Relaxed structures: amorphous SiO2/HfO2 with an oxide layer of 75% Be and 25% Zr

Each slab has the added oxide between SiO2 below and HfO2 above. Learned potentials melted, quenched and relaxed it. DFT then relaxed only its middle, for up to 12 steps.

A slab (Be6Hf24O106Si24Zr2), relaxed in r2SCAN:
162
Lattice="10.5 0 0 0 10.5 0 0 0 28" pbc="T T F"
O 10.209 9.089 5.328
O 7.659 10.104 5.318
O 9.969 1.146 5.415
O 5.818 1.536 5.433
O 5.078 9.391 5.393
O 4.571 6.675 5.509
O 2.568 8.235 5.528
O 1.618 2.688 5.678
Si 9.177 10.267 5.848
Si 6.171 0 5.894
O 4.926 4.071 5.88
O 2.42 5.132 5.92
Si 4.148 8.184 5.982
Si 1.2 8.951 6.042
O 7.561 3.459 6.068
O 1.77 10.483 6.054
Si 0.911 1.338 6.184
Si 6.017 2.934 6.272
Si 4.015 5.354 6.297
Si 1.333 4.062 6.513
O 10.188 4.301 6.52
Si 8.727 3.839 7.157
O 0.701 8.116 7.346
O 6.209 0.022 7.524
O 9.097 10.41 7.488
O 4.386 8.223 7.605
O 0.667 1.459 7.784
O 5.759 2.565 7.843
O 4.184 5.686 7.906
O 1.819 3.884 8.035
O 8.077 5.046 8.018
O 8.884 2.545 8.13
Si 9.695 1.157 8.374
Si 5.887 1.155 8.634
Si 4.749 7.035 8.665
O 6.361 6.863 8.875
Si 0.97 7.788 8.881
O 1.074 6.158 9.156
O 2.25 8.663 9.304
O 4.551 0.692 9.436
Si 1.474 4.586 9.439
Si 7.388 5.716 9.353
O 7.016 1.306 9.8
O 10.302 8.378 9.801
O 9.967 0.876 9.972
O 0.405 3.554 10.125
O 6.404 4.626 10.087
O 4.207 7.394 10.18
O 2.733 4.513 10.414
O 8.372 6.374 10.424
Be 9.133 7.687 10.699
Si 2.994 8.341 10.693
Be 9.864 9.697 10.657
Si 10.173 2.355 10.904
Si 4.233 0.715 11.023
O 8.469 9.117 10.952
O 8.693 2.909 11.067
Si 7.444 1.857 11.298
O 3.416 2.081 11.293
O 3.313 9.819 11.368
Si 6.014 4.384 11.626
Si 3.138 3.634 11.716
O 2.016 7.622 11.769
O 5.414 0.437 12.036
O 6.36 2.854 11.955
O 0.395 9.64 12.137
Be 7.822 9.803 12.109
O 0.433 1.753 12.165
O 4.477 4.451 12.154
O 8.044 0.779 12.283
O 9.795 7.354 12.279
O 6.551 5.565 12.578
Si 0.697 8.028 12.682
O 2.104 3.721 12.912
Si 0.734 0.476 13.118
Hf 7.781 7.003 13.134
O 7.042 8.96 13.122
Be 3.314 9.897 13.122
Be 5.783 10.031 13.265
O 2.259 0.35 13.566
O 4.425 9.132 13.742
O 8.8 5.857 14.244
O 1.133 7.891 14.228
O 10.27 0.389 14.388
O 6.843 3.835 14.642
Hf 5.256 5.161 14.639
O 6.245 7.082 14.686
O 6.038 0.2 14.78
O 4.273 3.295 14.832
O 3.136 5.795 14.795
Zr 2.189 3.929 14.888
O 0.171 3.737 15.036
Hf 8.761 4.254 15.371
Hf 5.504 8.776 15.441
Zr 5.934 2.087 15.496
Hf 2.065 7.18 15.936
Hf 10.154 10.107 16.185
O 3.673 8.287 16.362
O 8.46 9.174 16.439
O 7.833 2.39 16.518
O 5.425 5.309 16.516
O 2.153 2.818 16.737
O 1.48 5.366 16.841
O 8.528 5.483 16.835
O 0.869 8.68 16.829
O 4.897 1.573 17.017
O 10.123 0.972 17.526
O 5.894 8.985 17.462
Si 1.281 3.917 17.638
O 10.202 3.761 18.053
Hf 7.762 8.835 18.229
Hf 8.647 2.074 18.289
Hf 3.588 2.147 18.37
Be 0.715 8.129 18.373
Hf 5.722 5.324 18.46
Hf 3.92 8.681 18.505
Hf 9.175 5.624 18.632
O 9.79 7.547 18.556
O 2.14 7.659 18.72
O 3.143 0.166 18.838
O 4.75 3.674 18.773
O 4.641 6.924 18.817
O 7.773 0.268 18.866
O 7.696 3.936 18.919
O 7.394 6.876 18.881
O 2.148 3.662 18.958
O 0.741 1.958 20.532
O 5.992 1.96 20.536
O 0.746 5.461 20.535
O 5.995 5.458 20.535
O 0.744 8.962 20.535
O 5.995 8.961 20.537
O 3.269 1.96 20.734
O 8.52 1.959 20.732
O 3.273 5.458 20.733
O 8.522 5.459 20.73
O 3.272 8.96 20.733
O 8.521 8.959 20.739
Hf 2.159 0.208 21.018
Hf 7.409 0.209 21.021
Hf 2.159 3.709 21.019
Hf 7.408 3.709 21.019
Hf 2.161 7.209 21.019
Hf 7.41 7.209 21.02
Hf 4.744 1.959 22.123
Hf 9.996 1.958 22.119
Hf 4.747 5.457 22.122
Hf 9.995 5.458 22.12
Hf 4.746 8.959 22.122
Hf 9.999 8.958 22.123
O 0.794 0.21 22.492
O 3.601 0.209 22.545
O 6.042 0.211 22.494
O 8.853 0.211 22.547
O 0.791 3.708 22.49
O 3.6 3.709 22.548
O 6.042 3.708 22.492
O 8.851 3.709 22.543
O 0.793 7.21 22.491
O 3.602 7.21 22.544
O 6.043 7.207 22.493
O 8.852 7.206 22.546

A slab (Be6Hf24O106Si24Zr2), relaxed in r2SCAN:
162
Lattice="10.5 0 0 0 10.5 0 0 0 29" pbc="T T F"
O 7.376 3.233 5.458
O 6.539 0.26 5.866
Si 7.037 1.801 6.243
O 9.09 5.178 6.358
O 6.461 5.6 6.412
Si 7.638 4.477 6.499
O 8.537 1.467 6.771
O 10.352 9.984 6.827
O 4.227 7.091 6.872
O 6.605 8.215 6.931
O 5.668 2.308 6.983
O 0.634 2.072 7.051
O 10.481 7.232 7.086
Si 6.073 9.755 7.082
Si 5.798 6.813 7.241
O 4.453 9.65 7.22
Si 9.944 0.983 7.357
O 3.15 3.108 7.448
O 2.06 8.692 7.353
O 0.946 4.693 7.46
Si 10.15 5.696 7.483
Si 0.469 8.68 7.603
Si 3.575 8.362 7.689
Si 1.544 3.213 7.789
O 7.687 3.846 7.997
Si 4.573 2.698 8.109
O 6.627 10.364 8.498
O 5.784 6.479 8.848
O 9.738 0.863 8.958
O 5.279 3.87 9.023
O 9.519 5.755 8.977
O 4.537 1.378 9.065
O 0.088 8.867 9.185
O 3.736 7.984 9.278
O 1.504 2.949 9.377
Si 6.876 3.673 9.381
Si 5.978 0.838 9.63
O 6.984 2.115 9.856
Si 4.74 6.918 10.027
Si 10.312 10.271 9.978
Si 9.012 5.144 10.339
O 1.241 0.408 10.422
O 7.41 4.789 10.405
Si 1.826 1.897 10.632
O 9.727 3.754 10.614
O 3.725 5.854 10.702
O 5.585 0.219 11.053
O 9.261 10.226 11.194
O 3.275 1.634 11.31
O 5.692 7.413 11.27
O 9.288 6.318 11.433
O 0.926 2.449 12.028
Be 10.204 3.515 11.961
Si 4.5 0.808 12.152
Si 3.312 5.848 12.292
O 7.385 8.904 12.448
O 1.892 5.093 12.572
Si 8.543 9.989 12.619
Si 6.51 7.58 12.658
O 3.154 7.339 12.882
O 5.327 1.929 13.048
O 4.498 4.935 12.991
Si 9.036 5.99 12.99
O 4.002 10.023 12.965
O 9.606 4.39 13.149
O 7.467 6.358 13.23
Be 4.064 8.513 13.21
O 8.049 0.821 13.425
Si 1.511 1.996 13.541
O 9.665 9.269 13.554
O 1.13 0.469 13.833
O 2.999 2.417 13.756
O 5.445 7.811 13.877
O 10.077 6.609 14.05
Zr 4.687 3.436 14.206
Hf 0.836 5.093 14.248
O 0.743 2.922 14.64
Si 0.067 10.034 14.615
Hf 7.584 1.446 15.276
O 2.827 4.726 15.28
Be 5.704 7.097 15.283
O 6.548 3.105 15.455
O 9.588 0.45 15.595
O 0.805 9.034 15.631
O 5.995 0.282 15.66
O 5.367 5.588 15.701
O 3.857 2.17 16.122
O 0.361 4.705 16.183
Be 3.817 5.566 16.239
O 3.419 9.967 16.24
Si 4.47 0.678 16.296
Zr 1.905 3.255 16.43
O 6.307 7.942 16.395
O 3.497 7.074 16.795
Hf 2.158 8.584 16.968
Hf 6.374 4.663 17.304
O 8.267 5.048 17.302
O 8.231 1.555 17.422
Hf 9.871 0.126 17.648
O 0.994 1.687 17.562
Hf 6.487 9.39 17.571
O 4.014 4.714 17.651
O 5.074 0.603 17.807
O 0.921 6.964 17.753
O 8.413 9.358 17.927
Hf 10.113 5.254 17.977
O 1.468 4.152 18.266
O 0.815 9.418 18.385
O 6.298 3.11 18.696
Hf 4.332 6.717 18.68
Be 2.978 4.377 18.85
O 6.087 5.851 18.914
O 5.279 8.601 18.929
O 9.712 3.495 19.141
Hf 8.041 2.242 19.304
O 2.916 8.209 19.268
Hf 4.74 1.781 19.375
Hf 0.965 2.479 19.424
O 3.05 2.866 19.448
O 9.877 0.966 19.613
Hf 0.953 7.749 19.576
Be 4.078 9.297 19.736
O 3.37 0.246 19.762
O 6.564 0.813 19.805
O 2.958 5.666 19.753
O 10.063 6.25 19.767
O 1.202 4.155 21.329
O 4.696 4.156 21.328
O 8.199 4.161 21.323
O 1.196 9.407 21.326
O 4.705 9.408 21.324
O 8.195 9.409 21.326
O 1.198 1.431 21.526
O 4.701 1.432 21.519
O 8.199 1.437 21.51
O 1.201 6.681 21.521
O 4.699 6.683 21.517
O 8.198 6.684 21.519
Hf 2.948 0.319 21.809
Hf 6.451 0.316 21.808
Hf 9.946 0.319 21.81
Hf 2.95 5.566 21.813
Hf 6.448 5.568 21.808
Hf 9.949 5.57 21.809
Hf 1.199 2.904 22.913
Hf 4.701 2.901 22.91
Hf 8.199 2.903 22.905
Hf 1.199 8.153 22.909
Hf 4.7 8.153 22.909
Hf 8.198 8.153 22.91
O 2.951 1.754 23.336
O 6.453 1.752 23.333
O 9.944 1.755 23.336
O 2.948 4.194 23.287
O 6.447 4.194 23.279
O 9.947 4.196 23.28
O 2.951 7.005 23.337
O 6.447 7.002 23.336
O 9.949 7.005 23.335
O 2.949 9.446 23.278
O 6.448 9.445 23.284
O 9.944 9.446 23.281

A slab (Be6Hf24O106Si24Zr2), relaxed in r2SCAN:
162
Lattice="10.5 0 0 0 10.5 0 0 0 28" pbc="T T F"
O 6.931 1.698 5.264
O 6.355 4.455 5.493
O 7.755 9.486 5.488
O 8.863 3.273 5.613
O 6.727 7.056 5.763
Si 7.271 3.165 5.908
O 9.401 7.14 5.851
Si 6.895 0.259 6.065
O 0.881 2.665 6.101
Si 8.002 7.991 6.149
O 5.298 10.439 6.067
O 4.234 6.1 6.178
Si 5.842 5.8 6.309
O 1.516 6.285 6.316
O 3.029 1.208 6.685
Si 10.006 3.238 6.75
O 3.01 3.944 6.708
Si 2.876 5.554 6.901
Si 10.464 6.344 6.857
Si 2.219 2.569 7.02
O 10.113 4.796 7.196
Si 4.367 0.51 7.271
O 7.133 3.147 7.52
O 7.339 0.576 7.624
O 8.03 8.326 7.734
O 6.109 5.636 7.896
O 9.803 2.257 8.068
O 5.075 1.674 8.173
O 4.183 9.731 8.233
O 10.271 7.116 8.281
Si 6.678 1.872 8.391
O 2.779 5.827 8.501
O 1.797 2.549 8.6
Si 8.895 7.682 8.939
Si 0.405 1.946 9.216
Si 6.609 5.943 9.414
O 8.179 6.339 9.479
O 0.314 0.382 9.62
O 7.234 2.141 9.883
Si 2.712 5.039 9.903
O 9.02 8.91 9.944
Si 3.847 9.927 9.857
O 3.407 3.592 10.071
O 1.089 4.978 10.076
O 5.894 7.216 10.092
O 3.406 0.953 10.194
O 6.348 4.602 10.273
O 2.67 8.95 10.405
O 0.099 2.663 10.725
O 5.162 9.591 10.71
Si 9.97 9.951 10.685
Si 3.712 2.31 11.039
Si 6.591 3.182 10.983
O 3.454 5.882 11.031
Si 0.399 4.292 11.334
O 5.268 2.43 11.438
Si 5.802 8.246 11.357
O 0.375 9.015 11.621
O 9.209 0.448 11.714
O 9.42 4.767 11.704
Be 9.755 1.841 11.869
Si 1.956 8.892 11.875
O 7.108 8.749 12.116
O 2.956 2.345 12.43
O 7.421 3.371 12.351
O 4.835 7.489 12.437
Si 3.503 6.571 12.465
O 1.337 4.399 12.595
O 2.18 7.476 12.607
O 2.438 10.08 12.822
Si 8.772 4.005 13.016
O 9.72 2.645 13.191
O 3.549 5.54 13.747
Zr 8.028 9.59 13.708
Hf 2.525 3.584 13.961
O 1.301 1.44 14.329
Be 10.253 1.562 14.306
O 8.76 4.957 14.262
Si 2.241 0.076 14.368
O 8.401 7.933 14.514
O 9.093 0.613 14.636
O 6.133 5.342 14.812
O 3.757 0.412 14.88
Be 5.968 3.804 14.883
O 4.41 8.326 15.03
O 4.447 3.172 15.072
O 6.736 10.223 15.076
O 7.135 2.847 15.185
O 1.454 9.448 15.227
Be 4.536 1.619 15.329
O 1.363 3.898 15.465
Hf 7.902 6.278 15.494
Hf 4.478 6.474 15.468
Zr 7.692 1.316 16.144
Hf 5.095 9.605 16.361
O 5.441 1.322 16.563
O 2.535 6.907 16.567
O 9.956 7.103 16.581
O 6.214 7.247 16.587
Hf 1.078 8.289 16.795
O 2.655 1.792 16.928
O 9.721 1.848 16.88
O 4.438 5.273 17.087
Hf 0.971 3.05 17.208
O 8.002 5.378 17.296
Hf 4.428 3.101 17.506
O 3.492 9.526 17.508
O 8.767 9.566 17.514
O 0.113 4.535 18.133
Be 7.58 8.753 18.07
O 6.3 9.669 18.089
O 0.91 9.825 18.128
O 2.67 3.975 18.18
O 6.02 3.9 18.325
Hf 6.151 5.866 18.309
Hf 9.614 6.146 18.319
Hf 2.635 0.51 18.447
Hf 9.711 0.51 18.437
Hf 2.753 5.946 18.374
O 7.765 1.317 18.75
O 0.998 7.101 18.801
O 0.904 1.762 18.945
O 7.811 7.351 18.901
Be 6.504 0.416 19.008
O 4.321 1.708 18.979
O 4.42 6.898 18.976
O 2.644 0.581 20.567
O 6.146 0.582 20.566
O 9.642 0.576 20.564
O 2.638 5.83 20.565
O 6.145 5.832 20.562
O 9.647 5.825 20.563
O 2.645 3.107 20.756
O 6.144 3.108 20.753
O 9.644 3.101 20.759
O 2.644 8.357 20.756
O 6.144 8.358 20.754
O 9.646 8.353 20.756
Hf 0.894 1.988 21.048
Hf 4.394 1.991 21.048
Hf 7.893 1.988 21.049
Hf 0.893 7.236 21.049
Hf 4.392 7.242 21.045
Hf 7.893 7.24 21.044
Hf 2.643 4.574 22.147
Hf 6.144 4.575 22.144
Hf 9.644 4.573 22.147
Hf 2.644 9.823 22.148
Hf 6.145 9.825 22.147
Hf 9.644 9.822 22.147
O 0.892 0.613 22.519
O 4.394 0.616 22.519
O 7.894 0.615 22.523
O 0.891 5.864 22.524
O 4.392 5.866 22.515
O 7.893 5.867 22.515
O 0.895 3.423 22.574
O 4.394 3.425 22.573
O 7.891 3.426 22.574
O 0.894 8.673 22.575
O 4.395 8.674 22.575
O 7.893 8.674 22.57

A slab (Be6Hf24O106Si24Zr2), relaxed in r2SCAN:
162
Lattice="10.5 0 0 0 10.5 0 0 0 28" pbc="T T F"
O 0.493 5.216 5.15
O 2.573 7.153 5.338
O 10.473 7.84 5.593
O 10.097 2.412 5.753
Si 1.056 6.641 5.775
O 5.292 7.533 5.857
O 3.752 9.564 5.89
O 7.954 8.522 6.003
Si 0.107 3.94 6.142
O 7.368 5.939 6.218
Si 3.743 7.962 6.19
O 5.491 1.182 6.356
Si 6.806 7.455 6.473
Si 9.496 8.738 6.545
O 10.063 10.273 6.48
O 2.925 1.389 6.629
Si 4.159 0.345 6.782
O 1.523 3.655 6.846
O 8.011 1.134 6.89
Si 9.605 1.288 6.862
O 6.892 3.44 7.01
O 9.396 4.462 7.079
Si 7.82 4.749 7.243
Si 6.64 1.864 7.287
O 1.114 6.364 7.367
Si 2.595 2.684 7.519
O 3.906 3.559 7.838
O 3.295 7.754 7.754
O 6.683 7.696 8.085
O 9.544 8.254 8.106
O 5.128 5.672 8.306
O 4.412 10.347 8.318
O 10.08 1.79 8.356
Si 2.109 6.927 8.499
O 7.615 5.301 8.761
O 6.284 1.548 8.853
O 2.072 2.208 8.956
Si 4.027 4.717 8.959
Si 6.416 6.373 8.969
O 2.719 5.633 9.233
Si 10.474 8.815 9.339
O 0.751 10.247 9.289
Si 0.729 1.383 9.413
Si 5.498 0.29 9.509
O 1.204 7.768 9.553
O 6.668 9.748 10.064
O 4.346 4.108 10.431
O 9.251 8.839 10.385
O 6.216 6.858 10.486
O 4.658 0.61 10.869
O 0.34 1.878 10.873
Si 8.02 9.676 10.997
O 8.449 0.63 11.456
Si 4.025 4.49 12
Si 5.632 6.927 11.973
O 8.099 3.272 12.14
O 4.276 6.118 12.11
O 2.514 9.646 12.311
Zr 9.581 1.99 12.375
O 7.835 8.758 12.388
O 2.596 4.222 12.598
O 5.341 8.439 12.559
O 10.463 8.902 12.649
Hf 4.336 10.247 12.571
O 5.213 3.796 12.872
O 6.825 6.239 12.902
Be 9.222 8.148 12.869
Si 1.309 9.333 13.341
O 0.758 2.616 13.443
Be 6.65 8.996 13.429
Zr 7.034 3.911 13.602
Be 1.499 3.987 13.578
O 6.284 0.031 13.652
O 9.132 6.982 13.929
O 0.892 0.202 14.226
O 3.523 0.719 14.193
Be 1.696 1.653 14.237
O 8.809 0.746 14.255
Si 7.573 6.763 14.312
O 1.76 8.196 14.392
O 8.952 3.854 14.513
Si 7.249 0.768 14.734
O 0.882 5.001 14.716
O 6.935 8.165 14.816
O 6.735 2.306 14.989
Be 10.058 0.291 15.068
O 6.979 5.508 15.172
O 2.11 2.404 15.536
Si 10.046 4.416 15.503
Hf 0.642 7.052 15.51
Si 3.774 0.131 15.685
O 4.661 9.304 15.713
O 7.102 0.178 16.258
O 9.649 5.743 16.372
O 9.854 8.235 16.371
O 10.162 0.492 16.601
O 4.636 1.073 16.721
O 10.362 3.339 16.72
O 2.462 10.471 16.722
O 4.961 3.737 16.839
O 4.815 7.057 16.947
Hf 6.282 8.718 16.923
Hf 1.229 1.738 17.059
Hf 6.09 5.443 17.055
Hf 6.364 2.159 17.174
O 1.7 7.374 17.217
O 7.361 6.935 17.466
O 7.457 4.005 17.563
Hf 9.256 7.288 18.039
Be 1.415 8.677 18.046
O 7.98 9.098 18.221
O 7.974 1.74 18.335
Hf 9.154 0.135 18.352
Hf 9.227 3.624 18.427
O 2.587 5.208 18.387
Hf 3.451 6.995 18.405
Hf 3.793 0.171 18.476
O 2.643 1.987 18.505
Hf 3.775 3.684 18.488
O 5.302 9.262 18.639
O 2.716 8.947 18.819
O 0.066 8.964 18.808
O 10.468 1.946 18.877
O 5.247 1.973 18.911
O 5.143 5.397 18.914
O 9.99 5.458 18.89
O 4.014 0.206 20.52
O 9.265 0.204 20.516
O 4.014 3.71 20.523
O 9.266 3.705 20.512
O 4.014 7.206 20.523
O 9.263 7.204 20.513
O 1.294 0.203 20.72
O 6.544 0.203 20.707
O 1.296 3.702 20.717
O 6.545 3.703 20.708
O 1.295 7.205 20.718
O 6.541 7.201 20.715
Hf 0.182 1.952 21.002
Hf 5.429 1.952 20.998
Hf 0.182 5.453 20.998
Hf 5.427 5.45 21.006
Hf 0.181 8.952 21.001
Hf 5.429 8.953 21
Hf 2.768 0.203 22.108
Hf 8.015 0.201 22.099
Hf 2.767 3.703 22.109
Hf 8.017 3.7 22.097
Hf 2.767 7.203 22.11
Hf 8.018 7.199 22.099
O 1.622 1.953 22.534
O 4.064 1.956 22.475
O 6.871 1.95 22.521
O 9.313 1.955 22.473
O 6.872 5.449 22.527
O 1.621 5.454 22.529
O 4.064 5.454 22.484
O 9.313 5.45 22.47
O 9.314 8.949 22.473
O 1.623 8.954 22.533
O 4.066 8.955 22.479
O 6.873 8.954 22.522

A slab (Be6Hf24O106Si24Zr2), relaxed in r2SCAN:
162
Lattice="10.5 0 0 0 10.5 0 0 0 28" pbc="T T F"
O 1.396 0.926 5.369
O 4.021 1.155 5.411
O 2.792 8.955 5.416
O 6.609 2.054 5.565
O 0.823 3.657 5.675
Si 2.76 0.124 5.829
O 9.337 1.757 5.817
O 4.731 3.863 5.939
O 4.261 6.503 5.866
Si 0.438 2.083 6.059
Si 5.057 2.26 6.097
Si 2.963 7.455 6.247
O 1.676 6.366 6.264
O 9.622 5.495 6.476
Si 7.914 2.068 6.57
Si 0.707 5.04 6.613
Si 5.08 5.308 6.664
O 6.716 5.609 6.677
Si 8.201 5.135 7.246
O 8.079 3.522 7.274
O 2.84 0.066 7.449
O 0.707 1.94 7.641
O 5.08 1.998 7.71
O 3.342 8.028 7.724
O 7.493 1.018 7.76
O 5.368 9.921 8.023
O 1.086 4.467 8.125
O 4.499 5.243 8.194
Si 3.788 9.513 8.217
Si 6.01 0.874 8.439
O 8.447 5.785 8.703
Si 0.792 3.009 8.844
O 9.769 2.853 9.487
O 0.32 6.559 9.573
Si 4.903 4.908 9.719
Si 9.221 6.751 9.737
O 9.082 8.41 9.698
O 3.526 9.574 9.809
O 6.111 3.818 9.857
O 6.019 1.206 10.027
O 1.78 2.687 10.056
O 8.691 0.419 10.377
O 3.699 4.226 10.481
O 5.37 6.227 10.498
O 2.629 7.227 10.608
Si 9.187 1.944 10.656
Si 6.27 2.577 10.857
Si 1.225 6.5 10.926
Si 9.265 9.475 10.936
Si 3.341 8.605 11.079
Si 2.384 3.692 11.223
O 8.761 6.238 11.21
O 7.856 2.641 11.359
O 1.366 4.953 11.35
O 0.181 10.048 11.534
O 4.788 8.286 11.842
O 10.173 2.078 11.97
Si 5.24 6.719 12.042
O 0.419 7.281 12.098
O 5.442 2.627 12.244
O 8.656 8.652 12.217
O 2.595 9.267 12.308
Si 9.31 7.158 12.455
O 2.646 3.025 12.621
Si 0.184 0.61 12.781
O 3.995 5.983 12.844
O 6.549 6.468 12.878
O 1.486 0.807 13.608
Hf 8.603 2.475 13.574
Si 5.529 1.881 13.696
O 9.399 0.626 13.751
O 4.416 0.721 13.898
O 7.025 1.414 13.904
O 9.278 6.543 13.919
Be 6.502 5.426 13.96
Hf 3.616 9.329 13.991
Be 2.617 3.173 14.107
O 7.655 4.397 14.105
Si 3.727 5.798 14.459
O 2.692 4.572 14.789
O 2.958 7.22 14.861
O 5.286 8.698 14.881
O 5.282 5.393 14.989
O 5.167 2.691 15.083
O 9.587 3.24 15.102
Be 1.608 0.872 15.159
Be 4.103 1.43 15.439
O 2.689 2.15 15.37
Hf 9.063 5.297 15.415
O 2.327 9.814 15.414
O 0.526 1.322 16.244
Be 10.142 2.589 16.42
O 7.997 6.896 16.402
O 0.088 6.832 16.454
Hf 1.875 8.098 16.472
O 4.51 0.377 16.564
Hf 5.535 9.063 16.746
Hf 5.58 3.933 16.75
O 7.63 4.514 16.825
O 0.386 4.243 16.869
O 7.512 9.757 16.856
Hf 2.371 3.627 17.014
O 3.82 5.177 16.954
O 0.359 9.361 17.002
Hf 9.117 8.447 17.162
O 3.76 8.224 17.257
O 4.207 2.772 17.625
O 9.251 2.109 17.764
O 6.8 2.532 17.879
Be 8.26 3.374 17.914
Hf 0.474 0.614 18.138
O 5.919 7.45 18.125
Zr 7.487 0.736 18.305
O 1.974 2.039 18.264
Hf 0.358 5.791 18.314
Hf 7.442 6.091 18.298
O 1.915 7.119 18.283
Hf 3.748 0.928 18.381
Zr 3.988 6.512 18.402
O 5.705 4.948 18.707
O 9.164 7.245 18.712
O 9.01 4.614 18.82
O 2.088 4.697 18.819
O 2.215 10.109 18.77
O 9.184 10.071 18.791
O 5.628 10.301 18.77
O 0.4 0.733 20.446
O 3.909 0.733 20.448
O 7.399 0.734 20.449
O 0.404 5.984 20.445
O 3.908 5.982 20.447
O 7.402 5.984 20.447
O 0.404 3.453 20.635
O 3.906 3.452 20.637
O 7.408 3.454 20.639
O 0.4 8.705 20.649
O 3.903 8.704 20.646
O 7.398 8.703 20.648
Hf 2.155 4.567 20.924
Hf 5.656 4.57 20.924
Hf 9.155 4.568 20.925
Hf 2.151 9.815 20.93
Hf 5.651 9.82 20.935
Hf 9.148 9.817 20.932
Hf 0.402 1.981 22.029
Hf 3.904 1.981 22.03
Hf 7.404 1.982 22.032
Hf 0.4 7.227 22.035
Hf 3.902 7.228 22.035
Hf 7.398 7.228 22.036
O 2.152 0.681 22.402
O 5.652 0.685 22.411
O 9.149 0.682 22.405
O 2.153 3.123 22.448
O 5.654 3.128 22.45
O 2.151 5.928 22.401
O 5.653 5.93 22.405
O 9.152 5.93 22.404
O 9.156 3.126 22.454
O 2.151 8.371 22.458
O 5.649 8.375 22.464
O 9.148 8.372 22.459

A slab (Be6Hf24O106Si24Zr2), relaxed in r2SCAN:
162
Lattice="10.5 0 0 0 10.5 0 0 0 28" pbc="T T F"
O 1.267 0.123 5.241
O 0.49 7.967 5.346
O 6.557 0.323 5.435
O 2.345 2.781 5.413
O 9.202 10.196 5.482
O 3.813 0.568 5.553
O 9.549 5.747 5.734
O 5.148 8.707 5.842
Si 0.176 9.542 5.813
Si 2.338 1.19 5.87
O 1.743 5.409 5.898
O 7.135 4.186 6.059
O 4.388 4.452 6.126
Si 0.481 6.482 6.131
Si 5.132 10.328 6.098
O 7.004 6.656 6.155
Si 2.765 4.144 6.268
Si 8.097 5.47 6.435
Si 7.849 10.387 6.366
Si 6.256 7.944 6.773
Si 5.749 4.013 6.949
O 7.51 8.94 7.037
O 0.181 9.492 7.427
O 1.971 1.234 7.454
O 5.652 2.505 7.503
O 7.8 0.941 7.628
O 5.297 0.058 7.724
O 0.517 6.892 7.705
O 2.685 3.723 7.838
O 8.501 5.274 8.01
O 5.387 7.601 8.104
Si 6.307 1.23 8.275
O 5.978 4.854 8.34
Si 0.326 8.301 8.495
Si 2.272 2.344 8.584
Si 7.337 5.191 9.143
O 1.666 8.421 9.445
O 3.495 1.924 9.584
O 1.113 2.805 9.637
O 9.584 8.147 9.558
Si 5.445 7.206 9.664
O 6.36 1.414 9.839
O 6.961 6.575 9.901
O 4.301 6.08 9.98
O 7.669 4.069 10.243
O 5.142 8.333 10.744
O 2.301 0.025 10.752
Si 1.816 9.03 10.935
Si 3.199 1.307 11.066
Si 1.48 3.433 11.113
O 2.655 4.56 11.162
Si 9.601 7.915 11.181
Si 6.178 1.242 11.42
Si 4.091 5.296 11.37
O 9.993 6.411 11.628
O 0.345 8.904 11.646
O 0.08 3.888 11.74
O 5.465 4.45 11.672
O 4.608 1.098 11.811
Si 7.032 3.995 11.75
O 8.196 8.229 11.908
O 6.945 10.427 11.852
O 2.204 2.235 11.96
Be 4.431 7.906 12.081
O 2.807 8.47 12.123
O 6.922 2.442 12.19
Si 9.773 5.067 12.528
O 8.168 4.762 12.641
O 4.005 6.337 12.62
Si 7.026 9.064 12.636
O 5.592 8.406 13.145
O 0.03 5.148 13.965
Hf 1.981 8.631 14.036
Be 3.806 6.005 14.239
O 7.506 9.356 14.184
O 0.068 8.542 14.289
O 6.234 4.035 14.706
O 3.18 4.481 14.683
O 8.607 2.728 14.93
O 2.749 10.159 14.892
O 5.177 6.295 15.024
O 2.786 7.124 14.973
Be 7.135 2.901 15.2
Hf 6.052 8.051 15.189
Zr 1.275 4.366 15.289
Be 6.574 5.484 15.295
O 7.674 6.744 15.275
Hf 9.13 9.159 15.393
O 9.761 0.443 15.694
Si 9.486 1.999 16.017
Zr 4.689 3.638 16.066
O 6.309 2.167 16.333
O 0.49 2.681 16.289
O 3.402 2.147 16.444
O 4.601 8.675 16.511
Hf 3.325 0.029 16.809
O 1.424 5.621 16.754
O 7.234 8.691 16.806
O 9.795 8.073 16.884
O 6.626 5.245 16.953
Hf 3.184 7.056 17.188
O 9.318 4.827 17.319
O 3.986 5.169 17.264
Hf 8.381 6.576 17.337
O 2.098 8.919 17.344
O 8.855 2.054 17.538
O 5.006 0.184 18.009
Be 3.235 2.518 18.174
Be 8.784 3.571 18.225
Hf 6.476 1.742 18.317
O 2.419 0.988 18.395
O 4.819 3.111 18.37
Hf 6.018 8.907 18.407
Hf 0.469 8.515 18.517
Hf 0.492 1.781 18.587
Hf 0.541 5.15 18.585
Hf 5.584 5.266 18.601
O 4.715 7.189 18.576
O 10.428 10.396 18.718
O 2.084 3.446 18.855
O 9.882 6.791 18.916
O 1.996 6.896 18.919
O 7.199 6.943 18.932
O 7.349 3.561 18.96
O 7.296 10.458 19.003
O 10.034 3.473 19.201
O 0.933 1.732 20.611
O 6.179 1.738 20.616
O 0.924 5.236 20.615
O 6.176 5.232 20.601
O 0.926 8.726 20.616
O 6.179 8.727 20.61
O 3.457 1.73 20.81
O 8.705 1.734 20.804
O 3.45 5.232 20.803
O 8.703 5.234 20.814
O 3.454 8.73 20.804
O 8.704 8.735 20.817
Hf 2.34 3.481 21.094
Hf 7.589 3.484 21.095
Hf 2.336 6.981 21.098
Hf 7.591 6.983 21.095
Hf 2.341 10.48 21.096
Hf 7.592 10.484 21.1
Hf 4.925 1.731 22.199
Hf 10.176 1.734 22.193
Hf 4.927 5.231 22.186
Hf 10.174 5.233 22.202
Hf 4.925 8.729 22.192
Hf 10.177 8.732 22.203
O 0.969 3.485 22.566
O 3.778 3.483 22.62
O 6.219 3.488 22.567
O 9.027 3.482 22.623
O 0.968 6.984 22.576
O 3.778 6.981 22.619
O 6.218 6.978 22.562
O 9.027 6.984 22.628
O 0.97 10.483 22.566
O 3.779 10.479 22.623
O 6.218 10.481 22.567
O 9.03 10.49 22.628
